Relaxed structures: I-42d ZnGeP2(101) on R-3m B6P(01-12)

2 cells of ZnGeP2(101) on 2 of B6P(01-12), with [010] along [01-1-1]; the film is strained by −0.3% and −3.6% in the plane and +1.7% along its normal. The learned potential PET-MAD placed the film on the substrate, for up to three pairs of terminations. DFT then relaxed up to 6 Å on each side of the interface, with the rest of the substrate held and the rest of the film rigid, and the same atoms of each slab alone.

The interface (120 B, 20 Ge, 60 P and 20 Zn atoms), relaxed in r2SCAN+rVV10:
220
Lattice="5.2341 0 0 0 11.9446 0 0 0 57.6" pbc="T T F"
B 3.919 2.99 7.23
B 3.919 8.962 7.23
B 0.073 2.178 7.343
B 0.073 3.8 7.347
B 0.073 8.15 7.343
B 0.073 9.772 7.347
P 2.77 0.001 7.592
P 2.77 5.973 7.592
B 3.846 1.516 8.101
B 3.847 4.459 8.105
B 3.846 7.489 8.101
B 3.847 10.431 8.105
B 1.209 2.989 8.431
B 1.209 8.961 8.431
B 2.893 2.987 8.599
B 2.893 8.96 8.599
B 0.225 1.544 8.917
B 0.223 4.431 8.921
B 0.225 7.517 8.917
B 0.223 10.403 8.921
P 1.273 0.001 9.24
P 1.273 5.973 9.24
B 3.979 2.048 9.807
B 3.976 3.923 9.81
B 3.979 8.02 9.807
B 3.976 9.895 9.81
B 0.233 2.986 9.933
B 0.233 8.958 9.933
B 2.067 0.001 10.966
B 2.067 5.973 10.966
B 3.546 0.944 11.068
B 3.545 5.028 11.068
B 3.546 6.916 11.068
B 3.545 11 11.068
P 1.085 2.984 11.65
P 1.085 8.957 11.65
B 2.08 1.395 12.001
B 2.08 4.577 12.001
B 2.08 7.367 12.001
B 2.08 10.55 12.001
B 4.621 0 12.286
B 4.621 5.972 12.286
B 1.106 0 12.486
B 1.106 5.972 12.486
B 3.647 1.395 12.77
B 3.647 4.577 12.77
B 3.647 7.367 12.77
B 3.647 10.55 12.77
P 4.639 2.986 13.123
P 4.639 8.958 13.123
B 2.176 0.938 13.707
B 2.176 5.035 13.707
B 2.176 6.91 13.707
B 2.176 11.007 13.707
B 3.671 0 13.819
B 3.671 5.972 13.819
B 0.229 2.986 14.844
B 0.229 8.958 14.844
B 1.724 2.049 14.955
B 1.724 3.924 14.955
B 1.724 8.021 14.955
B 1.724 9.896 14.955
P 4.496 0 15.54
P 4.496 5.972 15.54
B 0.253 1.591 15.893
B 0.253 4.381 15.893
B 0.253 7.564 15.893
B 0.253 10.353 15.893
B 2.794 2.986 16.177
B 2.794 8.958 16.177
B 4.513 2.986 16.377
B 4.513 8.958 16.377
B 1.82 1.591 16.661
B 1.82 4.381 16.661
B 1.82 7.564 16.661
B 1.82 10.353 16.661
P 2.812 0 17.014
P 2.812 5.972 17.014
B 0.349 2.049 17.599
B 0.349 3.924 17.599
B 0.349 8.021 17.599
B 0.349 9.896 17.599
B 1.845 2.986 17.71
B 1.845 8.958 17.71
B 3.636 0 18.735
B 3.636 5.972 18.735
B 5.131 0.938 18.847
B 5.131 5.035 18.847
B 5.131 6.91 18.847
B 5.131 11.007 18.847
P 2.669 2.986 19.431
P 2.669 8.958 19.431
B 3.66 1.395 19.784
B 3.66 4.577 19.784
B 3.66 7.367 19.784
B 3.66 10.55 19.784
B 0.967 0 20.068
B 0.967 5.972 20.068
B 2.686 0 20.268
B 2.686 5.972 20.268
B 5.227 1.395 20.552
B 5.227 4.577 20.552
B 5.227 7.367 20.552
B 5.227 10.55 20.552
P 0.969 8.958 20.853
P 1.009 2.989 20.951
B 3.77 0.943 21.49
B 3.767 5.036 21.501
B 3.75 6.906 21.498
B 3.754 11.002 21.498
B 0.018 0.007 21.581
B 0.021 5.961 21.602
B 1.738 8.949 22.554
B 1.903 2.996 22.691
B 3.212 8 22.741
B 3.231 9.883 22.738
B 3.403 2.053 22.774
B 3.387 3.942 22.803
P 0.869 0.03 23.269
P 0.803 5.943 23.345
B 1.722 7.56 23.6
B 1.743 10.346 23.576
B 1.95 1.584 23.732
B 1.926 4.406 23.783
B 4.519 2.991 24.007
B 0.705 8.948 24.01
B 4.215 8.937 23.98
B 1.006 2.982 24.232
B 3.554 1.588 24.497
B 3.533 4.389 24.543
B 3.233 7.539 24.457
B 3.261 10.341 24.46
P 4.443 11.831 24.762
P 4.406 6.033 24.883
B 1.66 9.843 25.234
B 1.648 8.075 25.277
B 2.149 2.084 25.389
B 2.141 3.831 25.477
B 3.683 2.942 25.585
B 3.133 8.944 25.553
P 0.577 11.101 26.328
Zn 0.304 7.173 26.568
Zn 1.54 1.074 26.992
P 5.025 2.697 27.229
P 3.619 8.516 27.37
Ge 1.504 4.31 27.498
Ge 4.462 10.459 28.108
P 2.989 0.248 28.622
P 0.546 6.124 28.56
Ge 1.912 7.933 29.052
Ge 4.132 2.12 29.239
P 2.742 3.878 29.559
P 0.572 9.738 29.795
Zn 4.276 5.556 30.298
Zn 1.699 11.631 30.437
P 0.37 1.525 30.952
P 3.1 7.449 30.988
Zn 1.703 3.321 31.583
Zn 4.375 9.274 31.592
P 0.406 5.111 32.222
P 3.023 11.084 32.222
Ge 4.342 0.933 32.81
Ge 1.725 6.905 32.81
P 3.033 2.731 33.43
P 0.416 8.703 33.43
Ge 4.344 4.527 34.047
Ge 1.727 10.499 34.047
P 0.408 0.348 34.635
P 3.025 6.321 34.635
Zn 1.73 2.152 35.28
Zn 4.347 8.124 35.28
P 0.398 3.957 35.892
P 3.015 9.93 35.892
Zn 1.733 5.762 36.503
Zn 4.35 11.734 36.503
P 3.023 1.594 37.147
P 0.406 7.566 37.147
Ge 4.342 3.387 37.735
Ge 1.725 9.36 37.735
P 3.033 5.185 38.355
P 0.416 11.157 38.355
Ge 1.727 1.009 38.973
Ge 4.344 6.982 38.973
P 0.408 2.803 39.56
P 3.025 8.775 39.56
Zn 1.73 4.606 40.205
Zn 4.347 10.579 40.205
P 3.015 0.44 40.817
P 0.398 6.412 40.817
Zn 4.35 2.244 41.428
Zn 1.733 8.217 41.428
P 3.023 4.048 42.073
P 0.406 10.02 42.073
Ge 4.342 5.842 42.661
Ge 1.725 11.814 42.661
P 0.416 1.667 43.28
P 3.033 7.64 43.28
Ge 1.727 3.464 43.898
Ge 4.344 9.436 43.898
P 0.408 5.258 44.485
P 3.025 11.23 44.485
Zn 4.362 1.093 45.134
Zn 1.658 7.099 45.066
P 3.059 2.892 45.75
P 0.371 8.903 45.766
Zn 1.698 10.732 46.343
Zn 4.431 4.676 46.422
P 2.984 6.499 46.829
P 0.375 0.557 47.025
Ge 4.191 8.288 47.527
Ge 1.875 2.221 47.663
P 0.663 4.117 48.248
P 2.922 10.126 48.249
Ge 1.894 6.042 48.789
Ge 4.523 11.8 48.999
P 0.036 7.455 49.478
Zn 0.906 9.9 49.536
P 3.034 1.686 49.632
Zn 4.15 3.804 49.71
P 3.639 6.098 50.413

The strained slab of I-42d ZnGeP2(101) alone (20 Ge, 40 P and 20 Zn atoms), relaxed in r2SCAN+rVV10:
80
Lattice="5.2341 0 0 0 11.9446 0 0 0 38.4" pbc="T T F"
P 1.058 10.237 7.153
Zn 1.542 0.579 7.876
P 0.442 2.696 7.911
Zn 3.532 6.422 8.018
P 2.674 8.88 8.095
Ge 1.909 4.532 8.564
Ge 4.532 10.296 8.763
P 3.293 0.258 9.316
P 0.313 6.201 9.303
Ge 4.508 2.161 9.882
Ge 1.577 8.036 10.038
P 3.004 3.812 10.529
P 0.369 9.824 10.723
Zn 1.826 11.643 11.142
Zn 4.338 5.579 11.213
P 0.449 1.483 11.797
P 3.001 7.409 11.78
Zn 1.761 3.28 12.425
Zn 4.283 9.212 12.498
P 0.418 5.088 13.07
P 3.035 11.06 13.07
Ge 4.354 0.91 13.658
Ge 1.737 6.882 13.658
P 3.045 2.707 14.278
P 0.428 8.68 14.278
Ge 4.356 4.504 14.896
Ge 1.739 10.476 14.896
P 0.42 0.325 15.483
P 3.037 6.297 15.483
Zn 1.742 2.128 16.128
Zn 4.359 8.101 16.128
P 0.41 3.934 16.74
P 3.027 9.906 16.74
Zn 1.745 5.739 17.351
Zn 4.362 11.711 17.351
P 3.035 1.57 17.996
P 0.418 7.543 17.996
Ge 4.354 3.364 18.584
Ge 1.737 9.336 18.584
P 3.045 5.162 19.203
P 0.428 11.134 19.203
Ge 1.739 0.986 19.821
Ge 4.356 6.958 19.821
P 0.42 2.78 20.408
P 3.037 8.752 20.408
Zn 1.742 4.583 21.053
Zn 4.359 10.555 21.053
P 3.027 0.416 21.666
P 0.41 6.388 21.666
Zn 4.362 2.221 22.276
Zn 1.745 8.194 22.276
P 3.035 4.025 22.921
P 0.418 9.997 22.921
Ge 4.354 5.819 23.509
Ge 1.737 11.791 23.509
P 0.428 1.644 24.128
P 3.045 7.616 24.128
Ge 1.739 3.441 24.746
Ge 4.356 9.413 24.746
P 0.42 5.234 25.333
P 3.037 11.206 25.333
Zn 1.67 7.075 25.914
Zn 4.374 1.069 25.982
P 3.071 2.869 26.598
P 0.383 8.88 26.615
Zn 1.71 10.709 27.191
Zn 4.443 4.652 27.271
P 2.996 6.476 27.677
P 0.387 0.533 27.874
Ge 4.204 8.264 28.376
Ge 1.887 2.198 28.511
P 0.675 4.093 29.097
P 2.934 10.103 29.098
Ge 1.906 6.019 29.637
Ge 4.535 11.777 29.847
P 0.049 7.432 30.326
Zn 0.918 9.877 30.384
P 3.046 1.663 30.48
Zn 4.162 3.78 30.558
P 3.651 6.075 31.261

The interface (120 B, 20 Ge, 60 P and 20 Zn atoms), relaxed in r2SCAN+rVV10:
220
Lattice="5.2341 0 0 0 11.9446 0 0 0 57.6" pbc="T T F"
B 3.919 2.99 7.056
B 3.919 8.962 7.056
B 0.073 2.178 7.168
B 0.073 3.8 7.172
B 0.073 8.15 7.168
B 0.073 9.772 7.172
P 2.77 0.001 7.418
P 2.77 5.973 7.418
B 3.846 1.516 7.927
B 3.847 4.459 7.931
B 3.846 7.489 7.927
B 3.847 10.431 7.931
B 1.209 2.989 8.257
B 1.209 8.961 8.257
B 2.893 2.987 8.425
B 2.893 8.96 8.425
B 0.225 1.544 8.743
B 0.223 4.431 8.746
B 0.225 7.517 8.743
B 0.223 10.403 8.746
P 1.273 0.001 9.066
P 1.273 5.973 9.066
B 3.979 2.048 9.633
B 3.976 3.923 9.636
B 3.979 8.02 9.633
B 3.976 9.895 9.636
B 0.233 2.986 9.759
B 0.233 8.958 9.759
B 2.067 0.001 10.792
B 2.067 5.973 10.792
B 3.546 0.944 10.894
B 3.545 5.028 10.894
B 3.546 6.916 10.894
B 3.545 11 10.894
P 1.085 2.984 11.476
P 1.085 8.957 11.476
B 2.08 1.395 11.827
B 2.08 4.577 11.827
B 2.08 7.367 11.827
B 2.08 10.55 11.827
B 4.621 0 12.112
B 4.621 5.972 12.112
B 1.106 0 12.311
B 1.106 5.972 12.311
B 3.647 1.395 12.596
B 3.647 4.577 12.596
B 3.647 7.367 12.596
B 3.647 10.55 12.596
P 4.639 2.986 12.949
P 4.639 8.958 12.949
B 2.176 0.938 13.533
B 2.176 5.035 13.533
B 2.176 6.91 13.533
B 2.176 11.007 13.533
B 3.671 0 13.645
B 3.671 5.972 13.645
B 0.229 2.986 14.669
B 0.229 8.958 14.669
B 1.724 2.049 14.781
B 1.724 3.924 14.781
B 1.724 8.021 14.781
B 1.724 9.896 14.781
P 4.496 0 15.366
P 4.496 5.972 15.366
B 0.253 1.591 15.718
B 0.253 4.381 15.718
B 0.253 7.564 15.718
B 0.253 10.353 15.718
B 2.794 2.986 16.003
B 2.794 8.958 16.003
B 4.513 2.986 16.203
B 4.513 8.958 16.203
B 1.82 1.591 16.487
B 1.82 4.381 16.487
B 1.82 7.564 16.487
B 1.82 10.353 16.487
P 2.812 0 16.84
P 2.812 5.972 16.84
B 0.349 2.049 17.424
B 0.349 3.924 17.424
B 0.349 8.021 17.424
B 0.349 9.896 17.424
B 1.845 2.986 17.536
B 1.845 8.958 17.536
B 3.636 0 18.561
B 3.636 5.972 18.561
B 5.131 0.938 18.672
B 5.131 5.035 18.672
B 5.131 6.91 18.672
B 5.131 11.007 18.672
P 2.669 2.986 19.257
P 2.669 8.958 19.257
B 3.66 1.395 19.61
B 3.66 4.577 19.61
B 3.66 7.367 19.61
B 3.66 10.55 19.61
B 0.967 0 19.894
B 0.967 5.972 19.894
B 2.686 0 20.094
B 2.686 5.972 20.094
B 5.227 1.395 20.378
B 5.227 4.577 20.378
B 5.227 7.367 20.378
B 5.227 10.55 20.378
P 0.987 2.993 20.732
P 0.984 8.944 20.737
B 3.758 0.943 21.291
B 3.761 5.049 21.322
B 3.749 10.988 21.303
B 0.01 0 21.39
B 3.757 6.901 21.352
B 0.022 5.976 21.458
B 1.842 3.014 22.44
B 3.335 2.076 22.512
B 1.787 8.896 22.472
B 3.273 9.859 22.549
B 3.328 3.96 22.579
B 3.287 7.978 22.665
P 0.841 11.941 23.061
P 0.825 5.968 23.257
B 1.879 1.567 23.414
B 1.8 10.345 23.417
B 1.856 4.384 23.565
B 1.804 7.555 23.644
B 4.415 2.987 23.742
B 4.329 8.988 23.848
B 0.903 2.944 23.94
B 0.819 8.985 23.983
B 3.466 1.57 24.178
B 3.342 10.417 24.192
B 3.441 4.361 24.327
B 3.379 7.606 24.465
P 4.423 11.928 24.511
P 4.383 5.975 24.818
B 2.048 2.003 25.083
B 1.841 9.953 25.114
B 2.023 3.747 25.206
B 3.559 2.909 25.297
B 1.887 8.236 25.334
B 3.382 9.153 25.386
Zn 0.504 11.064 26.185
P 1.383 1.125 26.627
Zn 4.802 2.658 26.864
P 1.333 4.14 26.986
P 3.9 9.928 27.149
Ge 0.063 6.004 27.182
P 1.562 7.729 27.354
Ge 2.869 0.028 27.856
Ge 0.331 9.378 28.627
P 4.068 1.734 28.773
Ge 2.726 3.582 28.845
P 4.139 5.4 29.203
P 1.498 11.187 29.509
Zn 2.931 7.089 30.138
Zn 0.407 1.131 30.288
P 4.265 8.903 30.586
P 1.487 3.098 30.756
Zn 0.095 4.865 31.251
Zn 2.874 10.682 31.302
P 4.139 0.618 31.948
P 1.522 6.59 31.948
Ge 2.821 2.412 32.535
Ge 0.204 8.384 32.535
P 4.13 4.209 33.155
P 1.512 10.181 33.155
Ge 0.202 0.033 33.773
Ge 2.819 6.006 33.773
P 1.521 1.827 34.36
P 4.138 7.799 34.36
Zn 0.199 3.63 35.005
Zn 2.816 9.602 35.005
P 1.531 5.436 35.618
P 4.148 11.408 35.618
Zn 2.813 1.268 36.228
Zn 0.196 7.241 36.228
P 4.139 3.072 36.873
P 1.522 9.044 36.873
Ge 2.821 4.866 37.461
Ge 0.204 10.838 37.461
P 1.512 0.691 38.08
P 4.13 6.664 38.08
Ge 0.202 2.488 38.698
Ge 2.819 8.46 38.698
P 1.521 4.281 39.285
P 4.138 10.254 39.285
Zn 2.816 0.113 39.931
Zn 0.199 6.085 39.931
P 4.148 1.918 40.543
P 1.531 7.89 40.543
Zn 2.813 3.723 41.154
Zn 0.196 9.695 41.154
P 4.139 5.527 41.798
P 1.522 11.499 41.798
Ge 0.204 1.348 42.386
Ge 2.821 7.321 42.386
P 1.512 3.146 43.006
P 4.13 9.118 43.006
Ge 0.202 4.942 43.623
Ge 2.819 10.915 43.623
P 4.138 0.764 44.21
P 1.521 6.736 44.21
Zn 2.848 2.594 44.808
Zn 0.195 8.543 44.87
P 4.164 4.386 45.475
P 1.528 10.351 45.464
Zn 0.149 0.154 46.134
Zn 2.84 6.207 46.064
P 1.482 2.018 46.619
P 4.136 8.016 46.726
Ge 0.236 3.83 47.342
Ge 2.802 9.822 47.338
P 1.55 5.633 47.918
Ge 3.096 1.509 48.105
P 4.197 11.511 48.143
Ge 0.205 7.436 48.58
P 1.364 9.392 49.148
P 4.322 3.054 49.233
Zn 3.236 5.112 49.44
Zn 2.902 8.13 50.151
P 4.511 6.695 50.587

The strained slab of I-42d ZnGeP2(101) alone (20 Ge, 40 P and 20 Zn atoms), relaxed in r2SCAN+rVV10:
80
Lattice="5.2341 0 0 0 11.9446 0 0 0 38.4" pbc="T T F"
P 1.881 0.593 6.686
Zn 0.273 11.086 7.099
Zn 0.597 2.154 7.855
P 1.699 4.206 8.057
P 3.964 9.841 8.136
Ge 2.8 11.789 8.692
P 1.563 7.716 9.127
Ge 0.49 5.76 9.197
P 4.147 1.638 9.36
Ge 2.837 3.436 9.947
Ge 0.166 9.407 9.942
P 1.498 11.214 10.546
P 4.077 5.259 10.645
Zn 2.74 7.11 11.144
Zn 0.195 1.066 11.22
P 1.521 2.89 11.797
P 4.115 8.87 11.803
Zn 2.782 10.678 12.412
Zn 0.204 4.682 12.469
P 4.112 0.537 13.065
P 1.495 6.509 13.065
Ge 2.793 2.331 13.653
Ge 0.176 8.303 13.653
P 4.102 4.129 14.273
P 1.485 10.101 14.273
Ge 2.792 5.925 14.891
Ge 0.174 11.898 14.891
P 1.493 1.747 15.478
P 4.11 7.719 15.478
Zn 0.171 3.55 16.123
Zn 2.788 9.522 16.123
P 1.503 5.356 16.735
P 4.12 11.328 16.735
Zn 2.785 1.188 17.346
Zn 0.168 7.16 17.346
P 4.112 2.992 17.991
P 1.495 8.964 17.991
Ge 2.793 4.786 18.578
Ge 0.176 10.758 18.578
P 1.485 0.611 19.198
P 4.102 6.583 19.198
Ge 0.174 2.408 19.816
Ge 2.792 8.38 19.816
P 1.493 4.201 20.403
P 4.11 10.173 20.403
Zn 2.788 0.032 21.048
Zn 0.171 6.004 21.048
P 4.12 1.838 21.661
P 1.503 7.81 21.661
Zn 2.785 3.643 22.271
Zn 0.168 9.615 22.271
P 4.112 5.446 22.916
P 1.495 11.418 22.916
Ge 0.176 1.268 23.504
Ge 2.793 7.24 23.504
P 1.485 3.065 24.123
P 4.102 9.038 24.123
Ge 0.174 4.862 24.741
Ge 2.792 10.834 24.741
P 4.11 0.683 25.328
P 1.493 6.656 25.328
Zn 2.821 2.514 25.926
Zn 0.168 8.462 25.988
P 4.137 4.306 26.593
P 1.5 10.27 26.582
Zn 2.812 6.126 27.182
Zn 0.122 0.074 27.252
P 1.455 1.938 27.737
P 4.108 7.936 27.844
Ge 0.208 3.75 28.46
Ge 2.774 9.742 28.456
P 1.522 5.553 29.036
Ge 3.068 1.429 29.222
P 4.17 11.431 29.261
Ge 0.178 7.355 29.698
P 1.337 9.312 30.265
P 4.295 2.974 30.35
Zn 3.208 5.032 30.557
Zn 2.874 8.049 31.269
P 4.484 6.614 31.704
